Relaxed point defects in AgAl3As2Te2 (P-4m2)

Each is one defect in a periodic cell, named by the atoms that it adds and removes. Nearby atoms may have rearranged, and its site needn't be the most stable one. Unless it was free, the lattice is the bulk crystal's, which may come from another functional.

Ag in place of one As atom (Ag9Al24As15Te16, charge -4), relaxed in r2SCAN+rVV10:
64
Lattice="8.2464 8.2464 0 -8.2464 8.2464 0 0 0 12.3685" pbc="T T T"
Ag 3.902 4.047 0.005
Ag -4.344 8.325 0.001
Ag -0.096 8.259 0.038
Ag -0.087 12.359 0.038
Te -2.174 8.285 1.809
Te 2.052 8.293 1.797
Te -2.168 12.326 1.807
Te 2.058 12.327 1.799
Te -2.124 4.048 1.866
Te 1.95 4.026 1.904
Te -6.295 8.347 1.901
Te 6.12 8.321 1.862
Al -6.172 6.195 3.349
Al 2.074 6.18 3.35
Al -2.06 6.174 3.369
Al 6.186 6.193 3.365
Al -2.088 10.307 3.495
Al 2.039 10.309 3.494
Al -1.874 2.06 3.727
Al 1.809 2.062 3.816
As 0.02 6.344 4.707
As 0.019 14.271 4.706
As -4.126 6.188 4.756
As 4.122 6.182 4.754
As -0.023 10.309 4.843
As 4.096 10.309 4.823
As -4.118 10.307 4.852
Ag -0.066 2.061 5.345
Al 0.033 4.329 6.108
Al 0.031 16.285 6.108
Al -4.1 4.143 6.185
Al 4.137 4.146 6.197
Al -4.11 8.224 6.2
Al 4.145 8.228 6.183
Al 0.005 8.262 6.212
Al 0.004 12.355 6.212
As -2.053 4.353 7.525
As 6.192 8.017 7.524
As 2.108 4.286 7.589
As -6.14 8.084 7.59
As -2.057 8.237 7.612
As 2.069 8.241 7.582
As -2.058 12.379 7.612
As 2.069 12.373 7.581
Al -1.084 2.062 7.712
Al 2.006 2.062 8.743
Al -2.047 10.308 8.942
Al -6.088 6.126 9.047
Al 2.157 6.242 9.049
Al 2.161 10.307 8.954
Al -2.122 6.22 9.066
Al 6.128 6.15 9.065
Te 4.399 10.311 10.154
Te -0.06 2.062 10.28
Te -4.175 10.311 10.444
Te 0.044 10.308 10.528
Te 0.018 6.174 10.608
Te 0.023 14.443 10.607
Te -4.111 6.097 10.782
Te 4.138 6.272 10.78
Ag -0.107 0.134 12.336
Ag -0.108 3.99 12.338
Ag 4.063 8.737 12.327
Ag 4.07 11.878 12.331

Ag in place of one As atom (Ag9Al24As15Te16, charge +1, atomic moments summing to 0.4 μB), relaxed in r2SCAN+rVV10:
64
Lattice="8.2464 8.2464 0 -8.2464 8.2464 0 0 0 12.3685" pbc="T T T"
Ag -0.053 4.101 0.022
Ag 8.195 8.263 0.027
Te -2.099 8.232 1.81
Te 2.045 8.238 1.801
Te -2.097 12.378 1.806
Te 2.048 12.383 1.804
Te -2.076 4.082 1.869
Te 2.042 4.101 1.85
Te -6.203 8.281 1.857
Te 6.166 8.276 1.865
Al -6.155 6.191 3.421
Al -2.062 6.186 3.431
Al 2.093 6.185 3.419
Al -1.995 10.307 3.397
Al 2.014 10.309 3.395
Al -2.063 14.422 3.428
Al -5.903 10.318 3.454
Al 5.924 10.3 3.494
Ag 0.019 2.062 4.532
As -4.112 6.183 4.813
As 0.015 6.179 4.776
As 4.135 6.186 4.812
As 0.01 10.308 4.8
As 0.013 14.438 4.776
As -3.95 10.309 4.867
As 3.964 10.306 4.88
Al -0.001 4.136 6.166
Al -4.083 8.233 6.197
Al 0.014 8.242 6.189
Al 4.102 8.227 6.208
Al 8.234 8.235 6.166
Al -4.081 12.383 6.198
Al 0.012 12.374 6.189
Al 4.104 12.387 6.206
As -2.05 4.099 7.541
As 2.067 4.097 7.53
As -6.185 8.273 7.526
As 6.19 8.266 7.546
As -2.032 8.236 7.579
As 2.053 8.238 7.587
As -2.032 12.38 7.582
As 2.054 12.377 7.584
Al -2.052 2.061 8.947
Al -6.19 6.197 8.932
Al -2.019 6.168 8.931
Al 2.057 6.172 8.936
Al -6.18 10.307 8.936
Al -2.04 10.307 8.949
Al -2.021 14.445 8.936
Al 2.069 10.308 8.959
Te 0.014 2.057 10.541
Te -4.098 6.199 10.509
Te 4.146 6.179 10.515
Te -4.118 10.311 10.535
Te 0.02 6.155 10.562
Te 0.012 10.306 10.563
Te 4.14 10.314 10.56
Te 0.021 14.46 10.561
Ag 4.055 4.123 12.353
Ag -4.152 4.172 12.364
Ag -0.067 8.234 12.366
Ag 4.093 8.214 12.362
Ag -4.188 8.252 12.353
Ag -0.06 12.381 12.366

Ag in place of one As atom (Ag9Al24As15Te16, charge -3, atomic moments summing to 0.4 μB), relaxed in r2SCAN+rVV10:
64
Lattice="8.2464 8.2464 0 -8.2464 8.2464 0 0 0 12.3685" pbc="T T T"
Ag -4.33 8.281 0.033
Ag -0.091 8.278 0.046
Ag -0.043 12.342 0.049
Te 1.952 4.104 1.82
Te -2.161 8.223 1.824
Te 6.118 8.236 1.83
Te 2.059 8.319 1.798
Te -2.151 12.274 1.783
Te 2.105 12.361 1.793
Te -6.308 8.384 1.898
Te -2.078 3.956 1.968
Al -6.172 6.224 3.348
Al 2.078 6.205 3.346
Al -2.043 6.135 3.412
Al -2.076 14.369 3.352
Al -2.087 10.272 3.478
Al 2.085 10.332 3.481
Al -1.837 1.865 3.72
Al 1.813 2.183 3.701
As 0.044 6.314 4.739
As 0.005 14.252 4.69
As -4.132 6.201 4.759
As 4.118 6.172 4.755
As -4.145 10.328 4.823
As -0.002 10.299 4.821
As 4.144 10.289 4.845
Ag -0.004 2.059 5.364
Al -0.142 16.247 6.087
Al 4.14 4.145 6.199
Al -4.097 4.154 6.177
Al 0.1 4.332 6.197
Al 4.104 8.208 6.2
Al -4.145 8.25 6.176
Al -0.002 8.263 6.213
Al 0.008 12.336 6.207
As -2.049 4.372 7.515
As -6.222 8.175 7.518
As 2.15 4.279 7.648
As 6.132 8.029 7.57
As -2.085 8.258 7.589
As 2.047 8.251 7.605
As -2.054 12.38 7.605
As 2.074 12.387 7.569
Al -1.144 2.079 7.779
Al 2.07 2.074 8.821
Al -2.032 10.313 8.938
Al -6.144 6.18 8.986
Al 2.174 10.331 8.968
Al 6.111 6.13 9.079
Al -2.144 6.252 9.051
Al 2.129 6.258 9.076
Te 4.424 10.339 10.162
Te -0.045 2.061 10.281
Te -4.125 10.282 10.486
Te 0.054 10.311 10.526
Te -0.02 6.189 10.611
Te 0.009 14.423 10.596
Te -4.162 6.116 10.727
Te 4.122 6.287 10.783
Ag -0.097 0.108 12.314
Ag -0.191 4.003 12.317
Ag 3.95 4.059 12.349
Ag 4.05 8.747 12.315
Ag 4.159 11.933 12.346

Ag in place of one Al atom (Ag9Al23As16Te16, charge -2), relaxed in r2SCAN+rVV10:
64
Lattice="8.2464 8.2464 0 -8.2464 8.2464 0 0 0 12.3685" pbc="T T T"
Ag -0.092 4.149 0
Ag -0.097 8.244 0.017
Ag 8.154 8.217 0.006
Ag 4.043 8.254 0.014
Ag -0.097 12.37 0.015
Ag 4.032 12.362 0.016
Te 2.009 4.195 1.73
Te -6.231 8.176 1.727
Te -2.118 4.108 1.847
Te 2.01 8.279 1.837
Te 2.007 12.339 1.842
Te -2.108 8.26 1.858
Te 6.13 8.258 1.852
Te -2.111 12.351 1.854
Al 2.081 6.148 3.354
Al -6.166 6.227 3.355
Al -2.042 6.181 3.439
Al -2.044 14.428 3.439
Al -2.058 2.062 3.493
Ag -6.168 10.309 3.478
Al -2.029 10.308 3.503
Al 2.079 10.307 3.452
As -0.062 2.06 4.838
As -4.12 6.195 4.797
As 0.034 6.174 4.795
As 4.126 6.174 4.799
As -4.026 10.307 4.847
As 0.05 10.307 4.834
As 4.11 10.308 4.827
As 0.032 14.441 4.795
Al -0.003 0.036 6.161
Al -4.108 4.139 6.178
Al -0.003 4.085 6.159
Al 0.021 8.228 6.181
Al 4.137 8.231 6.178
Al -4.076 8.281 6.167
Al -4.077 12.333 6.168
Al 0.022 12.387 6.18
As 2.08 4.113 7.539
As -6.165 8.254 7.54
As -2.051 4.139 7.563
As -2.032 8.229 7.575
As 2.08 8.236 7.566
As 6.194 8.228 7.561
As -2.031 12.387 7.574
As 2.081 12.378 7.565
Al -2.035 2.06 8.909
Al -6.162 6.206 8.924
Al -2.041 6.179 8.939
Al 2.083 6.162 8.924
Al -6.166 10.306 8.929
Al -2.04 10.309 8.924
Al 2.084 10.307 8.93
Al -2.04 14.435 8.939
Te 0.007 2.058 10.538
Te -4.101 6.167 10.532
Te 0.021 6.193 10.533
Te 4.145 6.202 10.53
Te -4.094 10.309 10.542
Te 0.024 10.306 10.542
Te 4.151 10.309 10.531
Te 0.022 14.424 10.533
Ag 4.046 4.154 12.355
Ag -4.187 8.216 12.356

Al in place of one Te atom (Ag8Al25As16Te15, charge +1), relaxed in r2SCAN+rVV10:
64
Lattice="8.2464 8.2464 0 -8.2464 8.2464 0 0 0 12.3685" pbc="T T T"
Ag -0.178 0.641 0.029
Ag -0.18 3.491 0.041
Ag 4.064 4.085 0.02
Ag 4.036 8.246 0.024
Ag -4.176 8.288 0.023
Ag 4.019 12.378 0.023
Te 1.985 4.105 1.791
Te -2.055 8.242 1.786
Te -6.262 8.267 1.788
Te 1.981 8.252 1.81
Te -2.06 12.38 1.786
Te 1.971 12.373 1.813
Te -2.131 4.126 1.852
Te 6.127 8.255 1.853
Al -2.042 6.202 3.42
Al 2.061 6.195 3.412
Al -6.148 10.309 3.437
Al -2.011 10.312 3.392
Al 2.063 10.311 3.425
Al -2.041 14.422 3.418
Al 2.058 14.429 3.414
Al 6.168 10.314 3.468
As 0.018 2.066 4.797
As -4.099 6.18 4.783
As 0.01 6.197 4.8
As 4.149 6.2 4.783
As -4.06 10.313 4.787
As 0.02 10.312 4.823
As 4.105 10.311 4.841
As 0.008 14.426 4.801
Al 0.039 4.128 6.162
Al -8.208 8.249 6.163
Al -4.045 8.233 6.155
Al 0.023 8.245 6.199
Al 4.108 8.245 6.21
Al -4.044 12.393 6.155
Al 0.024 12.378 6.2
Al 4.108 12.379 6.208
As 2.138 4.153 7.472
As -6.11 8.226 7.475
As -2.024 4.125 7.564
As -2.015 8.232 7.608
As 2.055 8.228 7.625
As 6.222 8.252 7.564
As -2.014 12.39 7.607
As 2.057 12.396 7.625
Al -6.14 10.313 8.775
Al 6.13 10.311 8.949
Al 2.091 6.122 8.953
Al -2.018 6.152 8.975
Al -6.158 6.257 8.955
Al -2.037 10.311 8.969
Al 2.034 10.312 8.975
Al -2.02 14.47 8.974
Al 0.192 2.078 10.375
Te -4.142 10.309 10.518
Te 0.041 5.787 10.623
Te -4.093 6.201 10.576
Te 4.153 6.176 10.577
Te -0.002 10.311 10.633
Te 4.106 10.311 10.576
Te 0.037 14.833 10.623
Ag -0.073 8.04 12.216
Ag -0.08 12.58 12.214

Al in place of one Te atom (Ag8Al25As16Te15, charge -1), relaxed in r2SCAN+rVV10:
64
Lattice="8.2464 8.2464 0 -8.2464 8.2464 0 0 0 12.3685" pbc="T T T"
Ag 4.073 4.097 0.012
Ag -4.169 8.272 0.013
Ag 4.049 8.29 -0.001
Ag 4.041 12.327 0
Ag -0.071 0.687 0.111
Ag -0.068 3.446 0.116
Te -2.111 4.132 1.844
Te 2.043 4.116 1.847
Te -2.033 8.242 1.796
Te 1.982 8.239 1.79
Te 6.14 8.246 1.847
Te -6.204 8.26 1.843
Te -2.036 12.384 1.794
Te 1.975 12.387 1.791
Al -6.17 6.189 3.418
Al -2.046 6.193 3.429
Al 2.077 6.191 3.418
Al -2.017 10.314 3.401
Al 2.049 10.312 3.391
Al -2.045 14.431 3.429
Al -6.13 10.31 3.465
Al 6.165 10.314 3.451
As 0.012 2.065 4.799
As -4.112 6.197 4.787
As 0.019 6.191 4.801
As 4.135 6.182 4.787
As -4.052 10.312 4.824
As 0.017 10.312 4.818
As 4.081 10.311 4.808
As 0.018 14.432 4.801
Al 0.016 4.126 6.182
Al -4.073 8.235 6.193
Al 0.013 8.238 6.195
Al 4.092 8.229 6.174
Al -8.229 8.251 6.183
Al -4.073 12.39 6.193
Al 0.013 12.385 6.196
Al 4.092 12.395 6.172
As -2.092 4.127 7.496
As 2.111 4.113 7.519
As -6.135 8.265 7.521
As 6.155 8.252 7.496
As -2.016 8.226 7.614
As 2.042 8.226 7.608
As -2.015 12.398 7.614
As 2.044 12.398 7.607
Al -1.987 2.067 8.904
Al -2.046 6.114 8.946
Al 2.068 6.118 8.948
Al -6.179 6.259 8.949
Al 6.199 6.264 8.946
Al 2.056 2.066 8.959
Al -2.011 10.312 8.975
Al 2.07 10.312 8.971
Al 0.018 2.071 10.39
Te -4.064 10.309 10.527
Te 4.148 10.31 10.497
Te 0.008 5.738 10.599
Te -4.111 6.185 10.559
Te 4.135 6.188 10.558
Te 0.032 10.311 10.626
Te 0.008 14.887 10.598
Ag -0.08 8.003 12.173
Ag -0.084 12.62 12.169

Al in place of one Ag atom (Ag7Al25As16Te16, charge +2), loosely relaxed in r2SCAN+rVV10:
64
Lattice="8.2464 8.2464 0 -8.2464 8.2464 0 0 0 12.3685" pbc="T T T"
Ag 4.029 4.125 -0.001
Ag -0.09 4.18 0.049
Al 8.236 8.251 0.007
Ag -0.087 12.321 0.047
Te -6.206 8.251 1.687
Te 6.179 8.251 1.684
Te -2.134 4.146 1.822
Te 2.021 4.149 1.823
Te -2.099 8.249 1.829
Te 2.019 8.249 1.824
Te -2.131 12.356 1.822
Te 2.02 12.351 1.826
Al -2.032 2.108 3.415
Al 2.063 2.105 3.412
Al -2.042 6.197 3.438
Al 2.075 6.202 3.44
Al -2.042 10.303 3.437
Al 2.075 10.297 3.44
Al -2.032 14.393 3.415
Al 2.062 14.396 3.412
As 0.015 2.044 4.785
As -4.123 6.201 4.792
As 0.014 6.185 4.812
As 4.151 6.204 4.797
As -4.122 10.299 4.792
As 0.014 10.315 4.812
As 4.151 10.294 4.797
As 0.015 14.455 4.785
Al -4.103 4.129 6.184
Al 0.017 4.116 6.172
Al -8.231 8.249 6.185
Al -4.11 8.25 6.188
Al 0.018 8.25 6.183
Al 4.143 8.249 6.199
Al -4.103 12.37 6.184
Al 0.017 12.383 6.173
As -2.029 4.107 7.571
As 2.063 4.108 7.574
As -6.182 8.25 7.575
As -2.045 8.25 7.554
As 2.076 8.249 7.562
As 6.217 8.25 7.582
As -2.029 12.393 7.573
As 2.064 12.392 7.575
Al -2.019 6.188 8.921
Al 2.07 6.187 8.931
Al -2.019 10.311 8.922
Al 2.069 10.312 8.929
Al -6.116 6.21 8.952
Al 6.163 6.206 8.957
Al -6.117 10.29 8.951
Al 6.164 10.295 8.957
Te -4.071 6.171 10.539
Te 0.022 6.177 10.544
Te -4.072 10.332 10.539
Te 0.023 10.322 10.545
Te 4.122 10.325 10.549
Te 4.123 6.176 10.551
Te 0.023 2.042 10.674
Te 0.022 14.46 10.675
Ag -4.106 8.252 12.303
Ag 3.989 8.253 12.328
Ag -0.082 8.249 12.359
Ag 4.026 12.377 12.367

Al in place of one Ag atom (Ag7Al25As16Te16, charge +1, atomic moments summing to 0.4 μB), relaxed in r2SCAN+rVV10:
64
Lattice="8.2464 8.2464 0 -8.2464 8.2464 0 0 0 12.3685" pbc="T T T"
Ag -0.073 4.126 0.028
Ag 4.012 4.127 0
Ag -4.201 8.252 0.004
Ag -0.075 12.375 0.027
Ag 4.011 12.376 0
Te 6.263 8.25 1.674
Te -2.127 4.141 1.814
Te 2.015 4.113 1.847
Te 2.052 8.248 1.809
Te -2.09 8.25 1.813
Te -2.127 12.358 1.814
Te 2.014 12.386 1.847
Te -6.176 8.25 1.898
Al -2.023 2.085 3.395
Al -2.04 6.198 3.43
Al 2.078 6.196 3.424
Al -2.04 10.302 3.43
Al 2.077 10.303 3.424
Al -2.023 14.415 3.395
Al 2.092 2.094 3.495
Al -6.155 6.159 3.495
As 0.002 2.058 4.806
As -4.091 6.188 4.826
As 0.018 6.191 4.803
As 4.154 6.205 4.78
As -4.09 10.311 4.826
As 0.018 10.31 4.803
As 4.154 10.295 4.779
As 0.002 14.441 4.806
Al 0.001 0.004 6.187
Al -4.093 4.121 6.177
Al 0.007 4.128 6.179
Al -4.11 8.25 6.197
Al 0.008 8.25 6.183
Al 4.134 8.25 6.178
Al -4.094 12.379 6.177
Al 0.008 12.372 6.18
As -2.047 4.132 7.564
As 2.067 4.12 7.561
As -6.187 8.25 7.568
As 2.07 8.25 7.557
As -2.048 8.25 7.572
As 6.193 8.25 7.566
As -2.047 12.367 7.563
As 2.069 12.381 7.561
Al -6.151 6.197 8.941
Al -2.046 6.19 8.941
Al 2.063 6.188 8.93
Al 6.15 6.183 8.913
Al -6.15 10.303 8.94
Al -2.044 10.31 8.942
Al 2.064 10.312 8.93
Al 6.151 10.317 8.915
Te 4.12 6.177 10.539
Te 4.119 10.324 10.54
Te -0.034 2.049 10.574
Te -4.109 6.192 10.553
Te 0.013 6.169 10.55
Te -4.108 10.311 10.552
Te 0.015 10.332 10.551
Te -0.037 14.453 10.573
Ag 4.06 8.25 12.334
Al -8.077 8.25 12.325
Ag -0.058 8.25 12.355

Te in place of one As atom (Ag16Al48As31Te33, charge +1), relaxed in r2SCAN+rVV10:
128
Lattice="-16.4928 0 0 0 -16.4928 0 -8.2464 -8.2464 12.3685" pbc="T T T"
Ag -12.292 -8.173 0
Ag -8.18 -8.213 0.01
Ag -4.064 -8.176 0.005
Ag -12.297 -4.095 0.005
Ag -8.176 -4.065 0.009
Ag -4.062 -4.1 0.01
Te -14.397 -16.548 1.777
Te -10.269 -16.508 1.834
Te -6.157 -16.506 1.834
Te -2.037 -16.546 1.777
Te -10.267 -12.388 1.833
Te -6.157 -12.389 1.836
Te -14.4 -12.339 1.774
Te -2.032 -12.344 1.776
Te -10.268 -8.259 1.83
Te -6.143 -8.258 1.831
Te -2.018 -8.251 1.817
Te -14.39 -8.25 1.817
Te -14.394 -4.144 1.819
Te -10.266 -4.144 1.829
Te -6.144 -4.142 1.831
Te -2.017 -4.145 1.821
Al -14.229 -14.443 3.268
Al -2.312 -14.445 3.258
Al -18.593 -18.584 3.425
Al -14.432 -18.585 3.427
Al -10.319 -18.576 3.428
Al -6.212 -18.574 3.43
Al -10.293 -14.448 3.434
Al -6.242 -14.448 3.435
Al -18.593 -10.305 3.422
Al -14.432 -10.303 3.425
Al -10.318 -10.321 3.428
Al -6.213 -10.32 3.43
Al -18.575 -6.199 3.433
Al -14.448 -6.198 3.432
Al -10.325 -6.201 3.436
Al -6.206 -6.2 3.438
As -16.512 -18.604 4.781
As -12.381 -18.571 4.802
As -8.264 -18.571 4.809
As -4.146 -18.572 4.802
Te -16.518 -14.443 4.751
As -12.345 -14.441 4.821
As -8.266 -14.442 4.833
As -4.187 -14.441 4.82
As -16.512 -10.278 4.779
As -12.381 -10.313 4.8
As -8.264 -10.315 4.81
As -4.146 -10.311 4.801
As -16.51 -6.196 4.803
As -12.388 -6.197 4.806
As -8.264 -6.197 4.81
As -4.14 -6.197 4.806
Al -12.377 -16.522 6.18
Al -8.259 -16.516 6.189
Al -4.144 -16.522 6.179
Al -12.376 -12.361 6.18
Al -8.261 -12.37 6.191
Al -4.145 -12.36 6.179
Al -12.387 -8.254 6.184
Al -8.264 -8.255 6.187
Al -4.139 -8.253 6.187
Al -16.51 -8.238 6.192
Al -16.511 -4.153 6.19
Al -12.387 -4.139 6.183
Al -8.263 -4.138 6.185
Al -4.139 -4.141 6.185
Al -16.508 -16.676 6.29
Al -16.507 -12.207 6.286
As -18.572 -20.63 7.563
As -14.446 -20.629 7.561
As -10.326 -20.625 7.557
As -6.198 -20.625 7.558
As -18.588 -16.515 7.583
As -14.427 -16.514 7.581
As -10.322 -16.507 7.56
As -6.195 -16.508 7.561
As -18.587 -12.372 7.581
As -14.426 -12.373 7.58
As -10.323 -12.375 7.563
As -6.196 -12.375 7.562
As -18.571 -8.257 7.565
As -14.445 -8.257 7.563
As -10.327 -8.259 7.559
As -6.199 -8.26 7.559
Al -10.327 -18.569 8.935
Al -6.199 -18.569 8.936
Al -18.554 -14.444 8.949
Al -10.324 -14.442 8.927
Al -6.196 -14.442 8.926
Al -10.33 -10.315 8.939
Al -6.2 -10.316 8.939
Al -18.574 -6.197 8.94
Al -14.455 -6.197 8.936
Al -10.337 -6.195 8.923
Al -6.193 -6.196 8.924
Al -18.584 -18.586 8.958
Al -14.44 -18.585 8.956
Al -14.46 -14.444 8.95
Al -18.584 -10.303 8.957
Al -14.44 -10.303 8.957
Te -16.512 -22.653 10.539
Te -8.266 -22.651 10.509
Te -20.635 -22.648 10.538
Te -12.392 -22.648 10.533
Te -16.511 -18.528 10.544
Te -12.379 -18.51 10.548
Te -8.264 -18.505 10.533
Te -20.627 -14.4 10.524
Te -12.384 -14.402 10.526
Te -8.258 -14.399 10.521
Te -16.512 -10.284 10.544
Te -8.265 -10.295 10.535
Te -20.642 -18.512 10.551
Te -16.507 -14.408 10.558
Te -20.641 -10.295 10.553
Te -12.381 -10.3 10.554
Ag -24.681 -24.68 12.324
Ag -12.354 -24.693 12.348
Ag -24.682 -20.583 12.312
Ag -12.353 -20.565 12.349
Ag -20.515 -24.692 12.352
Ag -16.432 -24.691 12.365
Ag -20.516 -20.565 12.353
Ag -16.43 -20.575 12.365
Ag -24.67 -16.425 12.362
Ag -24.673 -12.335 12.362
